Relaxed surfaces of ZnMoN2 (P63/mmc)

Miller indices refer to the conventional cell with roughly a = 2.9 Å, c = 10.7 Å. A slab's termination, or an adsorbate's site, needn't be the most stable one. Unless it was free, the lattice is the bulk crystal's, which may come from another functional.

A (0001) slab (4 Mo, 8 N and 4 Zn atoms), relaxed in r2SCAN with the first 8 atoms held:
16
Lattice="2.9049 0 0 0 5.0314 0 0 0 23.891" pbc="T T F"
Mo 1.452 0.839 9.964
Mo 0 3.354 9.964
N 0 1.677 11.254
N 1.452 4.193 11.254
Zn 0 0 12.637
Zn 1.452 2.516 12.637
N 1.452 0.839 14.021
N 0 3.354 14.021
Zn 0 1.668 6.832
Zn 1.452 4.183 6.832
N 0 1.677 8.784
N 1.452 4.193 8.784
Mo 0 1.696 15.376
Mo 1.452 4.212 15.376
N 1.452 0.934 16.442
N 0 3.45 16.442
